Relaxed structures: P-3m1 HfSe2(0001) on P41212 TeO2(101)

7 cells of HfSe2(0001) on 2 of TeO2(101), with [1-540] along [010]; the film is strained by +4.3% and −3.9% in the plane and −0.1% along its normal. The learned potential PET-MAD placed the film on the substrate, for up to three pairs of terminations. DFT then relaxed up to 6 Å on each side of the interface, with the rest of the substrate held and the rest of the film rigid, and the same atoms of each slab alone.

The interface (28 Hf, 80 O, 56 Se and 40 Te atoms), relaxed in r2SCAN+rVV10:
204
Lattice="-9.5518 0 0 -4.7759 -8.9761 0 0 0 57.6" pbc="T T F"
O -10.459 -8.744 6.999
O -5.684 -8.744 6.999
Te -9.595 -1.51 7.101
Te -4.819 -1.51 7.101
O -8.831 -3.563 7.242
O -4.055 -3.563 7.242
O -10.3 -6.005 7.5
O -5.524 -6.005 7.5
Te -11.651 -7.28 7.83
Te -6.876 -7.28 7.83
O -6.179 -2.268 8.179
O -1.404 -2.268 8.179
O -8.517 -0.826 8.588
O -3.741 -0.826 8.588
Te -9.382 -4.583 8.724
Te -4.606 -4.583 8.724
O -7.988 -5.852 8.98
O -3.212 -5.852 8.98
O -11.215 -7.925 9.568
O -6.44 -7.925 9.568
O -7.931 -3.403 9.872
O -3.155 -3.403 9.872
Te -7.28 -1.658 9.862
Te -2.504 -1.658 9.862
Te -9.642 -7.581 11.011
Te -4.866 -7.581 11.011
O -10.198 -5.793 11.223
O -5.422 -5.793 11.223
O -8.893 -1.232 11.172
O -4.117 -1.232 11.172
O -10.7 -3.18 11.73
O -5.924 -3.18 11.73
Te -11.831 -4.686 12.032
Te -7.055 -4.686 12.032
O -10.784 -8.469 12.236
O -6.008 -8.469 12.236
O -13.172 -7.116 12.655
O -8.396 -7.116 12.655
Te -9.443 -1.923 12.859
Te -4.667 -1.923 12.859
O -8.319 -3.409 13.146
O -3.543 -3.409 13.146
O -11.283 -5.283 13.734
O -6.507 -5.283 13.734
O -7.82 -0.836 13.669
O -3.045 -0.836 13.669
Te -12.049 -8.02 13.869
Te -7.273 -8.02 13.869
Te -9.661 -5.024 15.065
Te -4.885 -5.024 15.065
O -13.671 -7.761 15.2
O -8.895 -7.761 15.2
O -10.208 -3.232 15.266
O -5.432 -3.232 15.266
O -5.931 -0.659 15.789
O -1.155 -0.659 15.789
Te -7.055 -2.145 16.076
Te -2.279 -2.145 16.076
O -10.784 -5.927 16.279
O -6.008 -5.927 16.279
O -8.396 -4.575 16.699
O -3.62 -4.575 16.699
Te -9.443 -8.358 16.902
Te -4.667 -8.358 16.902
O -8.319 -0.868 17.189
O -3.543 -0.868 17.189
O -12.596 -7.271 17.713
O -7.82 -7.271 17.713
O -6.507 -2.742 17.778
O -1.731 -2.742 17.778
Te -12.049 -5.479 17.913
Te -7.273 -5.479 17.913
Te -9.661 -2.483 19.109
Te -4.885 -2.483 19.109
O -8.895 -5.22 19.244
O -4.119 -5.22 19.244
O -5.432 -0.691 19.31
O -0.656 -0.691 19.31
O -10.707 -7.094 19.833
O -5.931 -7.094 19.833
Te -11.831 -8.58 20.12
Te -7.055 -8.58 20.12
O -10.784 -3.386 20.323
O -6.008 -3.386 20.323
O -8.396 -2.034 20.743
O -3.62 -2.034 20.743
Te -9.435 -5.813 20.969
Te -4.672 -5.805 20.965
O -13.095 -7.31 21.256
O -8.313 -7.322 21.252
O -7.809 -4.714 21.766
O -3.042 -4.703 21.763
O -6.504 -0.277 21.806
O -1.726 -0.29 21.795
Te -7.262 -2.924 21.961
Te -2.478 -2.92 21.955
Te -9.664 -8.851 23.115
Te -4.885 -8.826 23.076
O -10.291 -7.106 23.122
O -5.571 -7.102 23.103
O -8.838 -2.597 23.375
O -4.056 -2.597 23.408
O -10.413 -4.646 23.982
O -5.63 -4.645 24.034
Te -11.78 -5.924 24.23
Te -7.009 -5.914 24.292
O -1.308 -0.716 24.343
O -6.115 -0.69 24.394
O -8.548 -8.322 24.805
O -13.352 -8.237 24.758
Te -9.281 -3.205 25.117
Te -4.463 -3.232 25.146
O -3.157 -4.552 25.468
O -7.948 -4.487 25.483
O -11.23 -6.935 25.713
O -6.46 -6.918 25.77
Te -2.38 -0.079 25.837
Te -7.23 -0.006 25.839
O -3.178 -1.843 25.936
O -8.1 -1.745 25.909
Se -4.895 -8.058 28.897
Se -11.046 -6.763 28.931
Se -7.651 -5.479 28.904
Se -4.233 -4.172 28.906
Se -10.368 -2.899 28.9
Se -6.941 -1.641 28.965
Se -3.578 -0.34 28.974
Hf -5.559 -5.922 30.431
Hf -11.702 -4.645 30.444
Hf -12.37 -8.481 30.502
Hf -8.969 -7.177 30.5
Hf -8.289 -3.371 30.467
Hf -4.88 -2.09 30.531
Hf -1.457 -0.791 30.482
Se -6.87 -7.642 32.021
Se -3.489 -6.354 32.015
Se -9.632 -5.069 32.036
Se -6.213 -3.831 32.034
Se -2.776 -2.532 32.033
Se -8.936 -1.245 32.033
Se -10.298 -8.923 32.059
Se -4.772 -8.105 35.116
Se -10.912 -6.822 35.116
Se -7.501 -5.54 35.116
Se -4.09 -4.258 35.116
Se -10.23 -2.975 35.116
Se -6.819 -1.693 35.116
Se -3.408 -0.411 35.116
Hf -12.245 -8.547 36.669
Hf -8.834 -7.265 36.669
Hf -5.423 -5.983 36.669
Hf -11.563 -4.7 36.669
Hf -8.152 -3.418 36.669
Hf -4.74 -2.136 36.669
Hf -1.329 -0.854 36.669
Se -6.758 -7.709 38.22
Se -12.898 -6.427 38.22
Se -9.487 -5.145 38.22
Se -6.075 -3.862 38.22
Se -2.664 -2.58 38.22
Se -8.805 -1.298 38.22
Se -5.393 -0.016 38.22
Se -4.772 -8.105 41.302
Se -10.912 -6.822 41.302
Se -7.501 -5.54 41.302
Se -4.09 -4.258 41.302
Se -10.23 -2.975 41.302
Se -6.819 -1.693 41.302
Se -3.408 -0.411 41.302
Hf -12.245 -8.547 42.855
Hf -8.834 -7.265 42.855
Hf -5.423 -5.983 42.855
Hf -11.563 -4.7 42.855
Hf -8.152 -3.418 42.855
Hf -4.74 -2.136 42.855
Hf -1.329 -0.854 42.855
Se -6.758 -7.709 44.406
Se -12.898 -6.427 44.406
Se -9.487 -5.145 44.406
Se -6.075 -3.862 44.406
Se -2.664 -2.58 44.406
Se -8.805 -1.298 44.406
Se -5.393 -0.016 44.406
Se -4.661 -8.158 47.509
Se -10.802 -6.876 47.509
Se -7.39 -5.594 47.509
Se -3.979 -4.311 47.509
Se -10.12 -3.029 47.509
Se -6.708 -1.747 47.509
Se -3.297 -0.464 47.509
Hf -12.131 -8.613 49.054
Hf -8.719 -7.33 49.054
Hf -5.308 -6.048 49.054
Hf -11.448 -4.766 49.054
Hf -8.037 -3.483 49.054
Hf -4.626 -2.201 49.054
Hf -1.214 -0.919 49.054
Se -6.633 -7.775 50.602
Se -12.773 -6.493 50.602
Se -9.362 -5.211 50.602
Se -5.95 -3.928 50.602
Se -2.539 -2.646 50.602
Se -8.679 -1.364 50.602
Se -5.268 -0.081 50.602

The strained slab of P-3m1 HfSe2(0001) alone (28 Hf and 56 Se atoms), relaxed in r2SCAN+rVV10:
84
Lattice="-9.5518 0 0 -4.7759 -8.9761 0 0 0 35.84" pbc="T T F"
Se -4.903 -8.001 7.071
Se -11.044 -6.719 7.072
Se -7.632 -5.437 7.071
Se -4.221 -4.154 7.071
Se -10.361 -2.873 7.071
Se -6.95 -1.59 7.072
Se -3.539 -0.308 7.071
Hf -12.371 -8.45 8.626
Hf -8.96 -7.168 8.626
Hf -5.548 -5.885 8.625
Hf -11.689 -4.603 8.625
Hf -8.277 -3.321 8.625
Hf -4.866 -2.038 8.626
Hf -1.455 -0.756 8.624
Se -10.292 -8.894 10.181
Se -6.88 -7.612 10.18
Se -3.469 -6.329 10.18
Se -9.61 -5.047 10.18
Se -6.198 -3.765 10.18
Se -2.786 -2.482 10.18
Se -8.928 -1.201 10.18
Se -4.773 -8.072 13.279
Se -10.913 -6.79 13.279
Se -7.502 -5.508 13.279
Se -4.09 -4.225 13.279
Se -10.231 -2.943 13.279
Se -6.82 -1.661 13.279
Se -3.408 -0.378 13.279
Hf -12.246 -8.515 14.831
Hf -8.835 -7.232 14.831
Hf -5.423 -5.95 14.831
Hf -11.564 -4.668 14.831
Hf -8.152 -3.385 14.831
Hf -4.741 -2.103 14.831
Hf -1.329 -0.821 14.831
Se -10.17 -8.959 16.382
Se -6.758 -7.677 16.382
Se -12.899 -6.394 16.382
Se -9.488 -5.112 16.382
Se -6.076 -3.83 16.382
Se -2.665 -2.547 16.382
Se -8.805 -1.265 16.382
Se -4.773 -8.072 19.465
Se -10.913 -6.79 19.465
Se -7.502 -5.508 19.465
Se -4.09 -4.225 19.465
Se -10.231 -2.943 19.465
Se -6.82 -1.661 19.465
Se -3.408 -0.378 19.465
Hf -12.246 -8.515 21.017
Hf -8.835 -7.232 21.017
Hf -5.423 -5.95 21.017
Hf -11.564 -4.668 21.017
Hf -8.152 -3.385 21.017
Hf -4.741 -2.103 21.017
Hf -1.329 -0.821 21.017
Se -10.17 -8.959 22.568
Se -6.758 -7.677 22.568
Se -12.899 -6.394 22.568
Se -9.488 -5.112 22.568
Se -6.076 -3.83 22.568
Se -2.665 -2.547 22.568
Se -8.805 -1.265 22.568
Se -4.662 -8.126 25.671
Se -10.802 -6.843 25.671
Se -7.391 -5.561 25.671
Se -3.98 -4.279 25.671
Se -10.12 -2.996 25.671
Se -6.709 -1.714 25.671
Se -3.297 -0.432 25.671
Hf -12.131 -8.58 27.216
Hf -8.72 -7.298 27.216
Hf -5.309 -6.015 27.216
Hf -11.449 -4.733 27.216
Hf -8.038 -3.451 27.216
Hf -4.627 -2.168 27.216
Hf -1.215 -0.886 27.216
Se -6.633 -7.743 28.764
Se -12.774 -6.46 28.764
Se -9.362 -5.178 28.764
Se -5.951 -3.896 28.764
Se -2.54 -2.613 28.764
Se -8.68 -1.331 28.764
Se -5.269 -0.049 28.764
